Relaxed surfaces of Th2ZnCdAs2N2 (Pccm)

Miller indices refer to the conventional cell with roughly a = 5.8 Å, b = 9.2 Å, c = 5.8 Å. A slab's termination, or an adsorbate's site, needn't be the most stable one. Unless it was free, the lattice is the bulk crystal's, which may come from another functional.

A (121) slab (16 As, 8 Cd, 16 N, 16 Th and 8 Zn atoms), relaxed in r2SCAN+rVV10:
64
Lattice="8.2358 0 0 0.0058 12.3292 0 0 0 26.3454" pbc="T T F"
Cd 5.108 8.27 7.839
N 1.03 2.033 7.988
N 5.144 2.004 7.968
As 1.178 5.74 8.031
Zn 1.087 8.266 8.094
As 5.026 5.56 8.215
Th 7.195 2.807 8.638
As 7.284 9.564 8.595
Th 3.096 2.816 8.651
Th 5.151 12.146 8.721
Th 1.036 12.16 8.718
As 3.039 9.536 8.783
Cd 7.204 6.773 9.166
Zn 3.108 6.809 9.261
N 3.091 0.684 9.441
N 7.201 0.676 9.427
Cd 1.034 5.493 10.737
Zn 5.145 5.525 10.766
N 1.031 11.657 10.951
N 5.154 11.662 10.955
As 5.234 2.959 11.231
As 0.939 2.832 11.358
Th 1.036 9.411 11.647
Th 5.148 9.411 11.645
Th 3.084 0.159 11.749
Th 7.207 0.158 11.746
As 3.16 6.802 11.896
As 7.134 6.684 11.983
Cd 3.082 4.152 12.408
Zn 7.212 4.164 12.403
N 3.091 10.26 12.419
N 7.211 10.256 12.414
Zn 1.024 2.663 13.943
Cd 5.154 2.676 13.937
N 1.031 8.9 13.931
N 5.151 8.897 13.927
As 5.076 0.026 14.45
As 1.102 0.144 14.363
Th 1.029 6.67 14.599
Th 5.152 6.669 14.596
Th 3.094 9.746 14.701
Th 7.206 9.746 14.698
As 7.297 3.996 14.987
As 3.002 3.868 15.114
N 3.087 7.495 15.39
N 7.21 7.5 15.395
Zn 3.091 1.303 15.58
Cd 7.202 1.335 15.608
N 5.145 6.144 16.904
N 1.035 6.151 16.918
Zn 5.128 0.019 17.085
Cd 1.032 0.054 17.18
Th 3.091 7.011 17.625
Th 7.206 6.997 17.628
As 5.203 9.621 17.562
Th 1.041 4.021 17.707
Th 5.14 4.012 17.694
As 0.958 9.593 17.751
As 3.21 1.267 18.13
As 7.058 1.087 18.315
Zn 7.154 10.89 18.251
N 3.092 4.824 18.378
N 7.206 4.795 18.357
Cd 3.134 10.887 18.506

A (021) slab (12 As, 6 Cd, 12 N, 12 Th and 6 Zn atoms), relaxed in r2SCAN+rVV10:
48
Lattice="5.8257 0 0 0 14.8237 0 0 0 25.4393" pbc="T T F"
As 4.598 3.687 7.691
Cd 2.927 1.531 8.088
Th 4.372 10.942 8.305
Zn 5.687 1.552 8.437
N 3.02 9.075 8.372
N 5.728 9.083 8.352
As 4.467 14.256 8.436
Th 4.377 7.441 8.559
As 1.344 6.144 9.611
Cd 2.953 3.964 9.809
Zn 5.821 3.948 9.923
Th 1.455 9.531 9.986
N 0.004 11.433 9.988
N 2.907 11.436 9.989
Th 1.453 13.31 10.066
As 1.404 1.783 10.386
As 4.494 8.426 11.432
Th 4.367 0.697 11.796
Cd 2.911 6.216 11.816
Zn 5.824 6.224 11.797
Th 4.369 11.848 11.811
N 2.91 13.673 11.841
N 5.824 13.674 11.84
As 4.496 4.077 12.194
As 1.33 10.746 13.245
N 0.002 1.149 13.599
N 2.915 1.151 13.598
Th 1.456 2.975 13.628
Zn 0.001 8.6 13.643
Cd 2.915 8.608 13.623
Th 1.458 14.126 13.644
As 1.331 6.398 14.007
As 4.422 13.04 15.053
Th 4.373 1.513 15.373
N 2.919 3.388 15.451
N 5.822 3.391 15.452
Th 4.37 5.292 15.453
Zn 0.005 10.876 15.516
Cd 2.873 10.86 15.631
As 4.482 8.68 15.829
Th 1.449 7.383 16.88
As 1.358 0.568 17.004
Zn 0.139 13.272 17.003
Th 1.454 3.882 17.134
N 0.098 5.74 17.087
N 2.806 5.749 17.067
Cd 2.899 13.293 17.352
As 1.228 11.136 17.748

A (131) slab (20 As, 10 Cd, 20 N, 20 Th and 10 Zn atoms), relaxed in r2SCAN+rVV10:
80
Lattice="8.2358 0 0 4.1266 15.3881 0 0 0 26.6686" pbc="T T F"
Cd 4.684 11.339 7.246
As 7.146 12.843 7.827
As 11.182 13.036 7.876
N 0.994 2.391 7.968
N 5.12 2.378 7.95
Zn 7.074 10.565 8.2
Th 0.984 0.066 8.28
Th 5.133 0.072 8.27
Cd 5.025 8.656 8.541
Th 7.169 3.024 8.746
As 9.507 6.032 8.726
Th 3.06 3.017 8.756
As 4.951 5.886 8.767
N 3.057 0.77 9.113
N 7.177 0.799 9.137
Zn 9.45 8.434 9.357
Cd 7.157 6.764 9.904
Zn 3.224 6.929 10.256
As 3.16 9.51 10.304
As 7.367 9.454 10.287
N 5.126 14.596 10.408
N 9.253 14.591 10.393
Th 9.281 12.233 10.579
Th 5.122 12.266 10.652
As 5.219 2.697 11.315
Zn 5.146 5.279 11.322
Cd 9.281 5.293 11.323
Th 7.197 15.22 11.31
Th 11.304 15.241 11.321
As 0.924 2.546 11.428
N 7.204 12.91 11.542
N 11.309 12.94 11.576
Cd 3.067 3.578 12.731
Zn 7.215 3.628 12.728
As 7.116 6.16 12.729
N 9.273 11.255 12.73
As 3.192 6.26 12.75
N 5.144 11.267 12.77
Th 5.136 8.933 13.002
Th 9.295 8.934 12.99
Th 7.227 11.925 13.667
Th 11.303 11.925 13.678
Zn 1.02 1.842 13.94
Cd 5.169 1.892 13.938
N 3.089 9.604 13.939
N 7.219 9.591 13.899
As 9.17 14.599 13.918
As 5.246 14.699 13.939
N 5.159 7.948 15.127
N 9.289 7.918 15.092
As 7.312 2.924 15.241
Zn 3.09 0.191 15.346
Cd 7.19 0.177 15.346
Th 9.294 5.617 15.348
As 3.017 2.774 15.354
Th 5.166 5.639 15.359
Th 7.241 8.592 16.016
Th 3.082 8.626 16.09
N 3.11 6.268 16.275
N 7.237 6.263 16.26
As 9.202 11.349 16.364
As 4.996 11.405 16.382
Zn 9.139 13.929 16.413
Cd 5.205 14.095 16.765
Zn 11.148 12.424 17.312
N 9.295 4.671 17.532
N 5.179 4.701 17.556
Th 1.066 2.446 17.923
Th 5.176 2.454 17.913
As 11.092 14.827 17.942
As 7.411 14.973 17.901
Cd 7.338 12.203 18.127
Th 3.103 5.398 18.399
Th 7.252 5.405 18.388
Zn 5.289 10.294 18.468
N 3.116 3.093 18.719
N 7.242 3.079 18.701
As 9.416 7.823 18.793
As 5.217 8.015 18.841
Cd 7.678 9.52 19.423

A (010) slab (8 As, 4 Cd, 8 N, 8 Th and 4 Zn atoms), relaxed in r2SCAN+rVV10:
32
Lattice="5.8257 0 0 0 5.8215 0 0 0 33.9699" pbc="T T F"
Cd 2.913 1.455 8.331
Zn 0 1.455 8.596
As 4.491 3.244 9.105
As 1.335 5.489 9.105
Th 1.452 2.921 11.274
Th 4.373 5.811 11.274
N 0 1.455 12.396
N 2.913 1.455 12.395
N 0 4.366 12.398
N 2.913 4.366 12.406
Th 1.459 0.006 13.533
Th 4.367 2.905 13.533
As 4.495 0.001 15.321
As 1.331 2.909 15.321
Zn 0 1.455 16.987
Cd 2.913 1.455 16.987
Zn 0 4.366 16.983
Cd 2.913 4.366 16.983
As 4.495 2.912 18.649
As 1.331 5.82 18.649
Th 1.459 2.917 20.437
Th 4.367 5.815 20.437
N 0 1.455 21.572
N 2.913 1.455 21.564
N 0 4.366 21.574
N 2.913 4.366 21.575
Th 1.452 0.01 22.696
Th 4.373 2.901 22.696
As 4.491 0.333 24.865
As 1.335 2.578 24.865
Zn 0 4.366 25.374
Cd 2.913 4.366 25.639

A (121) slab (24 As, 12 Cd, 24 N, 24 Th and 12 Zn atoms), relaxed in r2SCAN+rVV10 with the first 32 atoms held:
96
Lattice="8.2358 0 0 0.0058 12.3292 0 0 0 32.4742" pbc="T T F"
Zn 1.029 2.726 13.939
Cd 5.147 2.726 13.939
N 1.032 8.891 13.939
N 5.15 8.891 13.939
As 1.116 0.172 14.294
As 5.057 0.054 14.426
Th 1.03 6.67 14.713
Th 5.148 6.671 14.712
Th 3.091 9.736 14.697
Th 7.208 9.736 14.697
As 7.294 4.023 14.984
As 2.999 3.905 15.116
Zn 3.086 1.351 15.471
Cd 7.204 1.351 15.471
N 3.089 7.515 15.471
N 7.207 7.515 15.471
N 1.029 6.14 17.003
N 5.147 6.14 17.003
Cd 1.032 12.305 17.003
Zn 5.15 12.305 17.003
As 5.237 9.75 17.359
As 0.942 9.632 17.49
Th 1.028 3.92 17.777
Th 5.145 3.92 17.777
Th 3.088 6.985 17.762
Th 7.206 6.985 17.762
As 3.173 1.272 18.049
As 7.114 1.154 18.18
N 3.086 4.765 18.535
N 7.204 4.765 18.535
Cd 3.089 10.929 18.535
Zn 7.207 10.929 18.535
Cd 5.103 8.253 7.838
N 1.03 2.022 7.978
N 5.145 1.994 7.956
As 1.178 5.728 8.048
Zn 1.089 8.252 8.095
As 5.027 5.549 8.226
Th 3.096 2.809 8.64
Th 7.195 2.799 8.628
As 7.283 9.551 8.576
Th 1.035 12.144 8.696
Th 5.152 12.13 8.697
As 3.039 9.524 8.788
Cd 7.202 6.763 9.179
Zn 3.109 6.791 9.284
N 3.092 0.668 9.417
N 7.201 0.66 9.405
Cd 1.028 5.507 10.764
Zn 5.149 5.536 10.787
N 1.031 11.644 10.933
N 5.155 11.646 10.936
As 5.235 2.95 11.225
As 0.937 2.829 11.355
Th 3.088 0.148 11.71
Th 7.205 0.147 11.711
Th 1.036 9.391 11.654
Th 5.148 9.388 11.654
As 3.165 6.801 11.918
As 7.127 6.688 12.01
Cd 3.084 4.158 12.393
Zn 7.206 4.174 12.393
N 3.091 10.256 12.416
N 7.211 10.253 12.413
N 1.025 3.402 20.062
N 5.145 3.399 20.058
Zn 1.03 9.481 20.082
Cd 5.151 9.497 20.081
As 1.109 6.968 20.464
As 5.071 6.854 20.556
Th 1.025 1.179 20.763
Th 5.142 1.178 20.764
Th 3.088 4.267 20.82
Th 7.2 4.264 20.821
As 7.299 10.826 21.119
As 3.001 10.706 21.249
N 3.081 2.009 21.539
N 7.205 2.012 21.541
Zn 3.086 8.119 21.687
Cd 7.208 8.148 21.711
N 1.029 0.666 23.069
N 5.138 0.659 23.057
Zn 5.127 6.865 23.191
Cd 1.034 6.892 23.295
As 5.196 4.132 23.687
Th 3.084 1.526 23.778
Th 7.2 1.511 23.779
Th 5.14 10.847 23.834
Th 1.041 10.856 23.846
As 0.953 4.104 23.898
As 3.209 8.106 24.248
Zn 7.147 5.404 24.38
As 7.058 7.928 24.426
N 7.206 11.633 24.497
N 3.091 11.662 24.518
Cd 3.133 5.402 24.636
